Relaxed surfaces of PbS2 (I4/mcm)

Miller indices refer to the conventional cell with roughly a = 6.2 Å, c = 7.6 Å. A slab's termination, or an adsorbate's site, needn't be the most stable one. Unless it was free, the lattice is the bulk crystal's, which may come from another functional.

A (110) slab with O added as an adsorbate (1 O, 8 Pb and 16 S atoms), relaxed in RPBE with the first 14 atoms held:
25
Lattice="7.7432 0 0 0 8.8548 0 0 0 23.2748" pbc="T T F"
Pb 1.936 0 6.324
Pb 1.936 4.427 6.324
S 0.208 2.214 7.13
S 3.664 6.641 7.13
S 3.684 1.168 8.142
S 3.684 3.259 8.142
S 0.187 5.596 8.142
S 0.187 7.687 8.142
S 0.133 2.214 9.23
S 3.738 6.641 9.23
Pb 1.936 0 10.336
Pb 1.936 4.427 10.336
Pb 5.807 0 10.439
Pb 5.807 4.427 10.439
S 3.898 2.215 11.517
S 7.679 6.644 11.488
S 4.011 5.591 12.575
S 4.006 7.684 12.568
S 7.378 3.269 12.724
S 7.398 1.165 12.771
S 0.404 6.708 13.537
S 3.831 2.213 13.608
O 6.76 6.646 14.396
Pb 5.527 0.03 14.521
Pb 5.548 4.384 14.514

A (110) slab with O added as an adsorbate (1 O, 8 Pb and 16 S atoms), relaxed in RPBE with the first 14 atoms held:
25
Lattice="7.7432 0 0 0 8.8548 0 0 0 23.2748" pbc="T T F"
Pb 1.936 0 6.324
Pb 1.936 4.427 6.324
S 0.208 2.214 7.13
S 3.664 6.641 7.13
S 3.684 1.168 8.142
S 3.684 3.259 8.142
S 0.187 5.596 8.142
S 0.187 7.687 8.142
S 0.133 2.214 9.23
S 3.738 6.641 9.23
Pb 1.936 0 10.336
Pb 1.936 4.427 10.336
Pb 5.807 0 10.439
Pb 5.807 4.427 10.439
S 7.604 6.526 11.512
S 4.06 2.209 11.64
S 7.6 1.037 12.609
S 7.574 3.129 12.576
S 3.978 5.686 12.595
S 3.954 7.779 12.577
S 7.494 6.439 13.612
S 4.192 2.072 13.728
O 4.191 5.26 14.112
Pb 5.819 8.663 14.427
Pb 6.099 4.065 14.705

A (110) slab with O added as an adsorbate (1 O, 8 Pb and 16 S atoms, net moment 0.9 μB), relaxed in RPBE with the first 14 atoms held:
25
Lattice="7.7432 0 0 0 8.8548 0 0 0 23.2748" pbc="T T F"
Pb 1.936 0 6.324
Pb 1.936 4.427 6.324
S 0.208 2.214 7.13
S 3.664 6.641 7.13
S 3.684 1.168 8.142
S 3.684 3.259 8.142
S 0.187 5.596 8.142
S 0.187 7.687 8.142
S 0.133 2.214 9.23
S 3.738 6.641 9.23
Pb 1.936 0 10.336
Pb 1.936 4.427 10.336
Pb 5.807 0 10.439
Pb 5.807 4.427 10.439
S 3.922 2.216 11.541
S 7.58 6.637 11.514
S 7.642 1.183 12.408
S 7.646 3.231 12.403
S 4.026 5.601 12.514
S 4.028 7.676 12.522
S 3.833 2.207 13.562
S 7.589 6.632 13.576
Pb 5.604 4.812 14.76
Pb 5.593 8.42 14.796
O 5.102 6.605 15.814

A (110) slab (8 Pb and 16 S atoms), relaxed in RPBE with the first 14 atoms held:
24
Lattice="7.7432 0 0 0 8.8548 0 0 0 23.2748" pbc="T T F"
Pb 1.936 0 6.324
Pb 1.936 4.427 6.324
S 0.208 2.214 7.13
S 3.664 6.641 7.13
S 3.684 1.168 8.142
S 3.684 3.259 8.142
S 0.187 5.596 8.142
S 0.187 7.687 8.142
S 0.133 2.214 9.23
S 3.738 6.641 9.23
Pb 1.936 0 10.336
Pb 1.936 4.427 10.336
Pb 5.807 0 10.439
Pb 5.807 4.427 10.439
S 3.996 2.216 11.536
S 7.61 6.647 11.548
S 7.549 1.177 12.641
S 7.548 3.268 12.624
S 4.048 5.597 12.636
S 4.048 7.688 12.627
S 4.074 2.225 13.637
S 7.52 6.659 13.649
Pb 5.79 0.006 14.446
Pb 5.803 4.434 14.446

A (110) slab with CO added as an adsorbate (1 C, 1 O, 8 Pb and 16 S atoms), relaxed in RPBE with the first 14 atoms held:
26
Lattice="7.7432 0 0 0 8.8548 0 0 0 23.2748" pbc="T T F"
Pb 1.936 0 6.324
Pb 1.936 4.427 6.324
S 0.208 2.214 7.13
S 3.664 6.641 7.13
S 3.684 1.168 8.142
S 3.684 3.259 8.142
S 0.187 5.596 8.142
S 0.187 7.687 8.142
S 0.133 2.214 9.23
S 3.738 6.641 9.23
Pb 1.936 0 10.336
Pb 1.936 4.427 10.336
Pb 5.807 0 10.439
Pb 5.807 4.427 10.439
S 3.999 2.213 11.541
S 7.616 6.64 11.54
S 7.558 1.166 12.635
S 7.558 3.257 12.628
S 4.061 5.594 12.633
S 4.057 7.685 12.631
S 4.082 2.213 13.642
S 7.533 6.645 13.64
Pb 5.801 0.002 14.448
Pb 5.816 4.428 14.451
C 1.537 5.181 17.029
O 2.664 5.354 17.012

A (110) slab with CO added as an adsorbate (1 C, 1 O, 8 Pb and 16 S atoms), relaxed in RPBE with the first 14 atoms held:
26
Lattice="7.7432 0 0 0 8.8548 0 0 0 23.2748" pbc="T T F"
Pb 1.936 0 6.324
Pb 1.936 4.427 6.324
S 0.208 2.214 7.13
S 3.664 6.641 7.13
S 3.684 1.168 8.142
S 3.684 3.259 8.142
S 0.187 5.596 8.142
S 0.187 7.687 8.142
S 0.133 2.214 9.23
S 3.738 6.641 9.23
Pb 1.936 0 10.336
Pb 1.936 4.427 10.336
Pb 5.807 0 10.439
Pb 5.807 4.427 10.439
S 7.556 6.647 11.487
S 4.061 2.219 11.749
S 7.592 1.173 12.59
S 7.593 3.265 12.589
S 3.975 5.147 12.717
S 3.978 8.149 12.708
S 7.452 6.649 13.578
C 4.028 6.651 13.617
S 4.172 2.219 13.855
Pb 5.903 0.126 14.565
Pb 5.905 4.314 14.563
O 4.147 6.657 14.857

A (110) slab with N added as an adsorbate (1 N, 8 Pb and 16 S atoms, net moment 1 μB), relaxed in RPBE with the first 14 atoms held:
25
Lattice="7.7432 0 0 0 8.8548 0 0 0 23.2748" pbc="T T F"
Pb 1.936 0 6.324
Pb 1.936 4.427 6.324
S 0.208 2.214 7.13
S 3.664 6.641 7.13
S 3.684 1.168 8.142
S 3.684 3.259 8.142
S 0.187 5.596 8.142
S 0.187 7.687 8.142
S 0.133 2.214 9.23
S 3.738 6.641 9.23
Pb 1.936 0 10.336
Pb 1.936 4.427 10.336
Pb 5.807 0 10.439
Pb 5.807 4.427 10.439
S 3.869 2.22 11.476
S 7.686 6.652 11.505
S 7.578 1.176 12.598
S 7.578 3.265 12.606
S 4.199 5.591 12.731
S 4.201 7.693 12.734
S 0.002 6.649 13.597
S 3.465 2.209 13.663
Pb 6.038 8.828 14.544
N 4.748 2.23 14.557
Pb 6.021 4.443 14.557

A (110) slab with N added as an adsorbate (1 N, 8 Pb and 16 S atoms, net moment 1 μB), relaxed in RPBE with the first 14 atoms held:
25
Lattice="7.7432 0 0 0 8.8548 0 0 0 23.2748" pbc="T T F"
Pb 1.936 0 6.324
Pb 1.936 4.427 6.324
S 0.208 2.214 7.13
S 3.664 6.641 7.13
S 3.684 1.168 8.142
S 3.684 3.259 8.142
S 0.187 5.596 8.142
S 0.187 7.687 8.142
S 0.133 2.214 9.23
S 3.738 6.641 9.23
Pb 1.936 0 10.336
Pb 1.936 4.427 10.336
Pb 5.807 0 10.439
Pb 5.807 4.427 10.439
S 3.95 2.215 11.477
S 7.607 6.509 11.645
S 7.553 3.155 12.506
S 4.142 7.719 12.617
S 7.463 1.07 12.651
S 4.046 5.632 12.741
N 7.431 6.076 13.29
S 3.968 2.382 13.564
Pb 5.95 4.437 14.374
Pb 5.578 0.222 14.549
S 0.009 7.109 14.57

A (110) slab with N added as an adsorbate (1 N, 8 Pb and 16 S atoms, net moment 1 μB), relaxed in RPBE with the first 14 atoms held:
25
Lattice="7.7432 0 0 0 8.8548 0 0 0 23.2748" pbc="T T F"
Pb 1.936 0 6.324
Pb 1.936 4.427 6.324
S 0.208 2.214 7.13
S 3.664 6.641 7.13
S 3.684 1.168 8.142
S 3.684 3.259 8.142
S 0.187 5.596 8.142
S 0.187 7.687 8.142
S 0.133 2.214 9.23
S 3.738 6.641 9.23
Pb 1.936 0 10.336
Pb 1.936 4.427 10.336
Pb 5.807 0 10.439
Pb 5.807 4.427 10.439
S 3.964 2.251 11.49
S 7.594 6.603 11.608
S 7.632 1.082 12.533
S 4.145 5.666 12.57
S 4.065 7.762 12.611
S 7.403 3.154 12.941
S 3.752 2.148 13.563
S 7.571 6.756 13.703
N 6.688 3.222 14.351
Pb 5.749 0.488 14.481
Pb 5.6 5.211 14.845

A (110) slab with C added as an adsorbate (1 C, 8 Pb and 16 S atoms), relaxed in RPBE with the first 14 atoms held:
25
Lattice="7.7432 0 0 0 8.8548 0 0 0 23.2748" pbc="T T F"
Pb 1.936 0 6.324
Pb 1.936 4.427 6.324
S 0.208 2.214 7.13
S 3.664 6.641 7.13
S 3.684 1.168 8.142
S 3.684 3.259 8.142
S 0.187 5.596 8.142
S 0.187 7.687 8.142
S 0.133 2.214 9.23
S 3.738 6.641 9.23
Pb 1.936 0 10.336
Pb 1.936 4.427 10.336
Pb 5.807 0 10.439
Pb 5.807 4.427 10.439
S 3.961 2.233 11.484
S 0.027 6.384 11.62
S 7.568 0.95 12.281
S 4.06 5.662 12.561
S 4.114 7.74 12.813
S 7.314 3.914 13.107
C 7.578 5.641 13.175
S 3.92 2.076 13.575
Pb 6.192 0.141 14.313
Pb 5.071 4.312 14.692
S 7.63 6.434 14.684
